Relaxed structures: Pm-3m NdB6(111) on I41/amd Mo2N(001)

3 cells of NdB6(111) on 5 of Mo2N(001), with [10-1] along [110]; the film is strained by +3.2% and −0.7% in the plane and −0.8% along its normal. The learned potential PET-MAD placed the film on the substrate, for up to three pairs of terminations. DFT then relaxed up to 6 Å on each side of the interface, with the rest of the substrate held and the rest of the film rigid, and the same atoms of each slab alone.

The interface (90 B, 60 Mo, 30 N and 15 Nd atoms), relaxed in r2SCAN+rVV10:
195
Lattice="4.2552 4.2552 0 -12.7657 8.5105 0 0 0 35.84" pbc="T T F"
N -0.026 2.052 6.693
N -8.537 6.308 6.693
N -4.282 6.308 6.693
N -0.026 6.308 6.693
N -8.537 10.563 6.693
Mo -2.152 2.256 6.988
Mo 2.103 2.256 6.988
Mo -4.269 4.224 7.035
Mo -0.014 4.224 7.035
Mo -6.408 6.511 6.988
Mo -2.152 6.511 6.988
Mo -8.525 8.479 7.035
Mo -4.269 8.479 7.035
Mo -6.408 10.767 6.988
Mo -8.525 12.735 7.035
Mo -2.151 4.263 8.745
Mo 2.104 4.263 8.745
Mo -10.662 8.518 8.745
Mo -6.407 8.518 8.745
Mo -2.151 8.518 8.745
Mo -0.03 2.08 8.862
Mo -8.54 6.335 8.862
Mo -4.285 6.335 8.862
Mo -0.029 6.335 8.862
Mo -8.54 10.59 8.862
N -2.166 2.107 8.985
N 2.089 2.107 8.985
N -6.421 6.362 8.985
N -2.166 6.362 8.985
N -6.421 10.617 8.985
Mo -0.034 0.022 10.789
Mo -4.289 4.278 10.789
Mo -0.034 4.277 10.789
Mo -8.544 8.533 10.789
Mo -4.289 8.533 10.789
N -2.178 4.256 10.871
N 2.077 4.256 10.871
N -10.689 8.511 10.871
N -6.433 8.511 10.871
N -2.178 8.511 10.871
Mo -2.111 2.131 11.055
Mo -6.366 6.386 11.055
Mo -2.111 6.386 11.055
Mo -10.621 10.641 11.055
Mo -6.366 10.641 11.055
Mo -8.513 6.392 12.646
Mo -0.001 2.131 12.698
Mo -4.242 6.381 12.742
Mo 0.005 6.38 12.687
Mo -8.53 10.643 12.699
N -4.23 4.236 12.922
Mo -6.352 4.252 12.946
N 0.001 4.252 12.931
N 4.24 4.26 12.905
N -8.525 8.521 12.866
Mo -6.386 8.498 12.948
N -4.25 8.506 12.873
Mo 2.108 4.245 12.967
Mo -2.118 4.254 12.981
Mo -10.656 8.51 12.954
Mo -6.381 6.368 14.515
N -8.518 6.373 14.693
N 0.012 6.371 14.741
Mo -2.155 2.167 14.838
N -0.009 2.152 14.755
N -8.506 10.632 14.786
Mo 2.087 2.096 14.867
N -4.247 6.381 14.879
Mo -2.09 6.38 14.881
Mo -6.362 10.638 14.924
Mo -8.563 8.51 14.966
Mo -4.197 8.515 15
Mo -8.515 12.731 15.037
Mo -0.059 4.247 15.096
Mo -4.233 4.306 15.091
N -6.409 6.399 16.457
Mo -6.453 4.403 16.732
Mo -6.472 8.417 16.703
Mo 2.296 4.231 16.786
Mo -2.092 4.26 16.825
Mo -8.522 6.435 16.774
Mo -10.642 8.501 16.811
Mo -0.025 1.856 16.859
N 2.103 2.135 16.931
N -2.156 2.157 16.905
Mo -0.032 6.464 16.869
Mo -8.496 10.585 16.853
N -2.202 6.454 16.981
Mo -4.393 6.616 17.006
N -6.388 10.599 17.014
B -2.047 6.204 18.532
B -7.668 7.611 18.61
B -7.312 5.9 18.745
B -5.992 7.167 18.731
B -11.869 8.749 18.718
B -0.762 0.619 18.801
B -8.839 11.757 18.775
B -1.594 4.551 19.002
B -0.401 5.707 18.986
Nd -6.09 10.194 19.439
Nd 0.956 3.227 19.509
Nd -4.638 4.505 19.471
B -3.011 7.138 19.622
B -8.672 8.578 19.617
B -10.438 9.05 19.62
B -9.157 10.329 19.642
B -4.708 7.582 19.708
B -3.452 8.866 19.726
B -1.643 1.53 19.83
B 0.931 6.21 19.843
B -2.078 3.215 19.854
B -3.965 6.848 21.136
B -2.711 8.108 21.131
B -9.687 8.287 21.064
B -8.415 9.567 21.085
B -10.118 9.996 21.119
B -4.426 8.548 21.167
B -1.347 2.476 21.277
B -3.035 2.906 21.29
B 1.665 5.48 21.279
Nd -7.032 6.907 21.509
Nd -8.466 12.617 21.513
Nd -1.357 5.476 21.681
B 1.706 2.426 22.131
B -5.683 4.301 22.117
B -4.416 5.562 22.117
B -10.091 6.978 22.071
B -5.385 9.511 22.128
B -7.104 9.972 22.081
B -0.003 2.886 22.158
B -3.988 3.864 22.194
B 1.253 4.136 22.157
B -5.434 5.317 23.539
B -9.394 6.285 23.538
B -6.405 9.276 23.543
B -6.843 10.983 23.516
B 0.717 2.169 23.573
B 1.967 3.417 23.573
B -4.994 3.616 23.581
B 0.27 3.868 23.579
B -3.736 4.874 23.581
Nd -2.354 2.234 23.983
Nd -3.773 7.907 23.983
Nd -9.446 9.326 23.983
B 0.275 0.86 24.494
B 3.276 3.861 24.491
B -0.702 4.841 24.499
B -2.398 5.279 24.491
B -6.375 6.259 24.499
B -1.144 6.533 24.494
B -8.071 6.698 24.491
B -6.817 7.952 24.494
B -7.794 11.933 24.499
B -0.711 0.593 25.933
B -1.688 4.563 25.935
B -0.426 5.826 25.936
B -7.361 5.982 25.935
B -2.129 6.266 25.933
B -6.1 7.245 25.936
B -7.803 7.685 25.933
B -11.774 8.663 25.936
B -8.78 11.655 25.935
Nd 0.943 3.183 26.334
Nd -4.731 4.601 26.334
Nd -6.149 10.275 26.334
B -1.667 1.55 26.912
B -2.104 3.228 26.896
B 0.909 6.242 26.895
B -3.086 7.224 26.912
B -4.764 7.661 26.895
B -8.76 8.642 26.912
B -3.522 8.902 26.896
B -10.438 9.079 26.895
B -9.196 10.32 26.896
B -1.416 2.532 28.39
B -3.082 2.968 28.37
B 1.605 5.554 28.387
B -4.068 6.973 28.387
B -2.835 8.205 28.39
B -9.742 8.391 28.387
B -4.5 8.641 28.37
B -8.509 9.624 28.39
B -10.174 10.06 28.37
Nd -1.438 5.559 28.691
Nd -7.112 6.978 28.691
Nd -8.53 12.651 28.691
B 1.561 2.578 29.087
B 0.003 2.988 29.096
B -4.113 3.996 29.087
B 1.147 4.138 29.098
B -5.671 4.407 29.096
B -4.527 5.556 29.098
B -10.201 6.975 29.098
B -5.531 9.67 29.087
B -7.09 10.08 29.096

The strained slab of Pm-3m NdB6(111) alone (90 B and 15 Nd atoms), relaxed in r2SCAN+rVV10:
105
Lattice="4.2552 4.2552 0 -12.7657 8.5105 0 0 0 24" pbc="T T F"
B -0.58 0.423 6.984
B -1.578 4.528 6.974
B -0.433 5.674 6.97
B -7.252 5.947 6.974
B -1.998 6.096 6.984
B -6.107 7.092 6.97
B -7.671 7.515 6.984
B -11.781 8.51 6.97
B -8.671 11.62 6.974
Nd 0.963 3.125 7.474
Nd -4.712 4.542 7.474
Nd -6.131 10.215 7.474
B -1.6 1.439 7.739
B -2.049 3.127 7.703
B 0.969 6.143 7.7
B -3.019 7.113 7.739
B -4.705 7.561 7.7
B -8.692 8.531 7.739
B -3.468 8.801 7.703
B -10.379 8.979 7.7
B -9.142 10.219 7.703
B -1.347 2.443 9.177
B -3.046 2.882 9.155
B 1.648 5.438 9.175
B -4.025 6.856 9.175
B -2.765 8.117 9.177
B -9.699 8.275 9.175
B -4.465 8.555 9.155
B -8.439 9.535 9.177
B -10.138 9.974 9.155
Nd -1.407 5.496 9.737
Nd -7.081 6.914 9.737
Nd -8.499 12.588 9.737
B 1.678 2.413 10.129
B -0.035 2.866 10.123
B -3.995 3.831 10.129
B 1.226 4.126 10.12
B -5.709 4.285 10.123
B -4.448 5.544 10.12
B -10.121 6.963 10.12
B -5.414 9.505 10.129
B -7.128 9.958 10.123
B 0.237 3.857 11.549
B -5.437 5.275 11.549
B -6.855 10.949 11.549
B 0.682 2.154 11.559
B 1.94 3.41 11.558
B -4.992 3.572 11.559
B -3.734 4.829 11.558
B -6.411 9.246 11.559
B -5.152 10.502 11.558
Nd -2.371 2.208 11.981
Nd -3.789 7.881 11.981
Nd -9.463 9.3 11.981
B 0.258 0.833 12.491
B 3.26 3.835 12.489
B -0.718 4.814 12.497
B -2.414 5.253 12.489
B -6.392 6.233 12.497
B -1.16 6.507 12.491
B -8.088 6.672 12.489
B -6.834 7.926 12.491
B -7.81 11.907 12.497
B -0.727 0.566 13.931
B -1.704 4.537 13.933
B -0.443 5.8 13.934
B -7.378 5.955 13.933
B -2.146 6.24 13.931
B -6.116 7.218 13.934
B -7.819 7.659 13.931
B -11.79 8.637 13.934
B -8.796 11.629 13.933
Nd 0.927 3.156 14.332
Nd -4.747 4.575 14.332
Nd -6.166 10.249 14.332
B -1.684 1.524 14.91
B -2.12 3.202 14.894
B 0.893 6.216 14.893
B -3.102 7.198 14.91
B -4.781 7.635 14.893
B -8.776 8.616 14.91
B -3.538 8.876 14.894
B -10.454 9.053 14.893
B -9.212 10.294 14.894
B -1.433 2.506 16.388
B -3.098 2.942 16.368
B 1.589 5.528 16.384
B -4.085 6.947 16.384
B -2.851 8.179 16.388
B -9.759 8.365 16.384
B -4.516 8.615 16.368
B -8.525 9.598 16.388
B -10.19 10.034 16.368
Nd -1.455 5.533 16.689
Nd -7.129 6.952 16.689
Nd -8.547 12.625 16.689
B 1.544 2.552 17.085
B -0.014 2.962 17.094
B -4.13 3.97 17.085
B 1.13 4.112 17.095
B -5.688 4.38 17.094
B -4.544 5.53 17.095
B -10.217 6.948 17.095
B -5.548 9.644 17.085
B -7.106 10.054 17.094
